Relaxed structures from a DFT study of N on O's site next to interstitial H in ZnO (P63mc)

They can include metastable forms, forms that only their symmetry keeps from distorting, and reference structures, such as a clean host or a free molecule. Many lattices were held, and may come from another functional. Learned potentials proposed many of the starting structures, and made any amorphous part.

A supercell with the defect (1 H, 1 N, 35 O and 36 Zn atoms), relaxed in r2SCAN:
73
Lattice="1.6177 -8.4059 -5.2115 -1.6177 8.4059 -5.2115 9.7063 0 -5.2115" pbc="T T T"
O 8.104 -0.917 -13.634
Zn 9.733 -1.85 -13.017
Zn 8.095 0.961 -13.022
O 8.079 -4.675 -11.055
O 4.868 0.921 -11.081
O 6.466 3.738 -11.05
O 6.487 -1.88 -11.045
O 9.739 -1.863 -11.032
O 8.104 0.954 -11.037
O 8.078 6.561 -11.045
Zn 3.254 1.86 -10.471
Zn 6.451 -3.757 -10.432
Zn 9.689 -3.733 -10.418
Zn 1.628 -0.939 -10.444
Zn 4.877 -0.931 -10.418
Zn 8.103 -0.929 -10.424
Zn 6.47 1.867 -10.433
Zn 4.847 4.671 -10.427
Zn 8.057 4.705 -10.411
O 6.463 -3.743 -8.455
O 1.635 -0.929 -8.474
O 0.003 1.876 -8.474
O 3.291 1.894 -8.5
O 6.472 1.875 -8.454
O 8.08 -6.539 -8.447
O 3.232 -3.736 -8.449
O 9.696 -3.739 -8.441
O 4.864 -0.934 -8.442
O 8.09 -0.932 -8.447
O 1.623 4.656 -8.44
O 4.856 4.683 -8.449
O 8.081 4.689 -8.436
Zn 1.686 0.98 -7.902
Zn 6.456 -7.476 -7.847
Zn 4.846 -4.689 -7.848
Zn 8.08 -4.673 -7.816
Zn 1.61 -4.633 -7.788
Zn 3.238 -1.864 -7.822
Zn 6.478 -1.878 -7.821
Zn 9.694 -1.878 -7.807
Zn 4.867 0.932 -7.821
Zn 8.07 0.928 -7.808
Zn -0.006 3.729 -7.819
Zn 3.25 3.739 -7.819
Zn 6.47 3.74 -7.82
Zn 1.654 6.515 -7.796
Zn 4.87 6.547 -7.812
H 0.623 0.349 -6.2
O 4.869 -4.682 -5.87
N 1.467 0.851 -5.893
O 3.233 -7.467 -5.84
O 1.61 -4.66 -5.821
O 3.287 -1.923 -5.844
O 6.491 -1.868 -5.843
O 4.808 0.931 -5.843
O 8.057 0.939 -5.833
O 3.215 3.694 -5.841
O -0.026 3.803 -5.841
O 1.645 6.54 -5.828
Zn 3.129 1.802 -5.258
Zn 1.599 -6.539 -5.233
Zn 3.255 -3.78 -5.205
Zn 4.875 -0.941 -5.221
Zn 8.088 -0.918 -5.188
Zn 6.432 1.868 -5.212
Zn 1.621 4.676 -5.211
Zn 1.724 -1.009 -5.125
Zn -0.018 1.99 -5.126
O 3.208 1.847 -3.274
O 1.634 -0.965 -3.17
O 4.865 -0.942 -3.244
O -0.021 1.894 -3.169
Zn 1.599 0.923 -2.606

A supercell with the defect (1 H, 1 N, 35 O and 36 Zn atoms), relaxed in HSE06:
73
Lattice="1.6177 -8.4059 -5.2115 -1.6177 8.4059 -5.2115 9.7063 0 -5.2115" pbc="T T T"
O 8.103 -0.918 -13.637
Zn 9.731 -1.85 -13.021
Zn 8.096 0.959 -13.026
O 8.078 -4.674 -11.054
O 4.868 0.924 -11.078
O 6.466 3.738 -11.05
O 6.487 -1.877 -11.045
O 9.735 -1.863 -11.035
O 8.105 0.953 -11.039
O 8.078 6.558 -11.044
Zn 3.253 1.86 -10.469
Zn 6.452 -3.754 -10.432
Zn 9.69 -3.734 -10.42
Zn 1.627 -0.938 -10.444
Zn 4.875 -0.931 -10.42
Zn 8.104 -0.928 -10.423
Zn 6.471 1.867 -10.434
Zn 4.848 4.67 -10.428
Zn 8.06 4.701 -10.414
O 6.464 -3.743 -8.454
O 1.635 -0.931 -8.473
O 0.003 1.876 -8.474
O 3.288 1.893 -8.497
O 6.472 1.875 -8.452
O 8.081 -6.539 -8.447
O 3.232 -3.735 -8.447
O 9.697 -3.74 -8.442
O 4.863 -0.933 -8.442
O 8.09 -0.933 -8.445
O 1.625 4.657 -8.44
O 4.857 4.682 -8.447
O 8.083 4.687 -8.436
Zn 1.683 0.976 -7.901
Zn 6.456 -7.475 -7.847
Zn 4.846 -4.688 -7.847
Zn 8.08 -4.673 -7.818
Zn 1.611 -4.635 -7.79
Zn 3.238 -1.863 -7.821
Zn 6.476 -1.878 -7.822
Zn 9.695 -1.88 -7.807
Zn 4.866 0.933 -7.821
Zn 8.071 0.928 -7.809
Zn -0.004 3.73 -7.821
Zn 3.25 3.739 -7.819
Zn 6.47 3.74 -7.821
Zn 1.65 6.516 -7.796
Zn 4.869 6.548 -7.813
H 0.628 0.352 -6.194
O 4.867 -4.681 -5.867
N 1.471 0.851 -5.891
O 3.234 -7.468 -5.841
O 1.611 -4.661 -5.822
O 3.283 -1.919 -5.841
O 6.487 -1.869 -5.842
O 4.812 0.93 -5.842
O 8.06 0.938 -5.833
O 3.216 3.698 -5.84
O -0.024 3.8 -5.84
O 1.643 6.54 -5.828
Zn 3.136 1.806 -5.257
Zn 1.601 -6.539 -5.233
Zn 3.254 -3.776 -5.206
Zn 4.873 -0.941 -5.22
Zn 8.087 -0.921 -5.193
Zn 6.436 1.868 -5.214
Zn 1.621 4.677 -5.211
Zn 1.718 -1.009 -5.127
Zn -0.017 1.987 -5.13
O 3.208 1.847 -3.271
O 1.633 -0.966 -3.171
O 4.863 -0.942 -3.241
O -0.021 1.894 -3.171
Zn 1.599 0.923 -2.609

A supercell with the defect (1 H, 1 N, 35 O and 36 Zn atoms), relaxed in PBEsol:
73
Lattice="1.6177 -8.4059 -5.2115 -1.6177 8.4059 -5.2115 9.7063 0 -5.2115" pbc="T T T"
O 8.105 -0.917 -13.637
Zn 9.734 -1.847 -13.016
Zn 8.097 0.962 -13.021
O 8.078 -4.674 -11.055
O 4.87 0.923 -11.08
O 6.468 3.738 -11.052
O 6.489 -1.881 -11.047
O 9.743 -1.859 -11.032
O 8.113 0.954 -11.037
O 8.079 6.563 -11.048
Zn 3.253 1.857 -10.469
Zn 6.449 -3.758 -10.433
Zn 9.688 -3.731 -10.42
Zn 1.629 -0.938 -10.443
Zn 4.88 -0.93 -10.419
Zn 8.104 -0.929 -10.423
Zn 6.474 1.867 -10.433
Zn 4.848 4.67 -10.427
Zn 8.057 4.707 -10.412
O 6.462 -3.744 -8.457
O 1.637 -0.93 -8.475
O 0.004 1.877 -8.475
O 3.286 1.891 -8.499
O 6.47 1.876 -8.454
O 8.081 -6.54 -8.449
O 3.233 -3.736 -8.45
O 9.695 -3.739 -8.444
O 4.866 -0.933 -8.444
O 8.09 -0.933 -8.447
O 1.624 4.657 -8.442
O 4.856 4.682 -8.449
O 8.081 4.69 -8.437
Zn 1.683 0.976 -7.89
Zn 6.456 -7.475 -7.846
Zn 4.846 -4.69 -7.847
Zn 8.08 -4.673 -7.818
Zn 1.61 -4.632 -7.789
Zn 3.24 -1.863 -7.824
Zn 6.478 -1.88 -7.821
Zn 9.696 -1.878 -7.808
Zn 4.866 0.933 -7.82
Zn 8.07 0.929 -7.809
Zn -0.006 3.73 -7.823
Zn 3.249 3.737 -7.818
Zn 6.47 3.74 -7.82
Zn 1.654 6.515 -7.796
Zn 4.872 6.547 -7.813
H 0.59 0.336 -6.163
O 4.87 -4.684 -5.87
N 1.462 0.846 -5.897
O 3.231 -7.468 -5.841
O 1.61 -4.66 -5.823
O 3.292 -1.925 -5.847
O 6.491 -1.87 -5.844
O 4.802 0.932 -5.842
O 8.056 0.939 -5.835
O 3.213 3.69 -5.841
O -0.025 3.81 -5.845
O 1.646 6.542 -5.829
Zn 3.118 1.797 -5.253
Zn 1.598 -6.539 -5.232
Zn 3.255 -3.782 -5.206
Zn 4.877 -0.94 -5.221
Zn 8.088 -0.918 -5.191
Zn 6.43 1.867 -5.213
Zn 1.624 4.679 -5.212
Zn 1.737 -1.008 -5.127
Zn -0.009 2.003 -5.128
O 3.207 1.845 -3.272
O 1.635 -0.965 -3.173
O 4.866 -0.942 -3.244
O -0.021 1.895 -3.173
Zn 1.597 0.923 -2.605

A supercell with the defect (1 H, 1 N, 35 O and 36 Zn atoms), relaxed in RPBE:
73
Lattice="1.6177 -8.4059 -5.2115 -1.6177 8.4059 -5.2115 9.7063 0 -5.2115" pbc="T T T"
O 8.111 -0.912 -13.628
Zn 9.743 -1.841 -13.01
Zn 8.099 0.968 -13.016
O 8.074 -4.675 -11.056
O 4.871 0.921 -11.087
O 6.495 -1.883 -11.043
O 9.751 -1.861 -11.026
O 8.112 0.959 -11.031
O 6.465 3.739 -11.049
O 8.079 6.566 -11.045
Zn 3.255 1.856 -10.475
Zn 6.443 -3.761 -10.435
Zn 9.682 -3.732 -10.418
Zn 1.633 -0.939 -10.445
Zn 4.887 -0.929 -10.417
Zn 8.112 -0.927 -10.427
Zn 6.471 1.866 -10.435
Zn 4.843 4.671 -10.427
Zn 8.052 4.709 -10.409
O 6.46 -3.747 -8.458
O 1.642 -0.922 -8.474
O 0.009 1.873 -8.475
O 3.3 1.899 -8.504
O 6.472 1.879 -8.455
O 8.08 -6.541 -8.447
O 3.23 -3.734 -8.449
O 9.693 -3.743 -8.441
O 4.869 -0.934 -8.441
O 8.093 -0.933 -8.449
O 1.623 4.655 -8.441
O 4.856 4.689 -8.449
O 8.08 4.696 -8.434
Zn 6.45 -7.475 -7.855
Zn 4.842 -4.695 -7.855
Zn 1.697 0.986 -7.896
Zn 8.076 -4.675 -7.815
Zn 1.608 -4.627 -7.785
Zn 3.24 -1.861 -7.823
Zn 6.483 -1.883 -7.823
Zn 9.694 -1.882 -7.808
Zn 4.872 0.932 -7.817
Zn 8.068 0.925 -7.808
Zn -0.007 3.727 -7.822
Zn 3.252 3.743 -7.817
Zn 6.47 3.743 -7.822
Zn 1.66 6.513 -7.795
Zn 4.876 6.553 -7.809
H 0.595 0.335 -6.2
O 4.869 -4.684 -5.876
N 1.446 0.838 -5.9
O 3.23 -7.466 -5.838
O 1.606 -4.661 -5.817
O 3.294 -1.928 -5.846
O 6.497 -1.869 -5.844
O 4.794 0.931 -5.84
O 8.048 0.94 -5.833
O 3.208 3.682 -5.84
O -0.028 3.812 -5.845
O 1.653 6.543 -5.826
Zn 3.102 1.787 -5.267
Zn 1.593 -6.542 -5.234
Zn 3.255 -3.787 -5.205
Zn 4.881 -0.942 -5.224
Zn 8.09 -0.916 -5.182
Zn 6.421 1.867 -5.212
Zn 1.622 4.679 -5.212
Zn 1.74 -1.005 -5.12
Zn -0.008 2.001 -5.122
O 3.201 1.841 -3.284
O 1.638 -0.968 -3.163
O 4.868 -0.943 -3.247
O -0.023 1.897 -3.164
Zn 1.594 0.921 -2.604
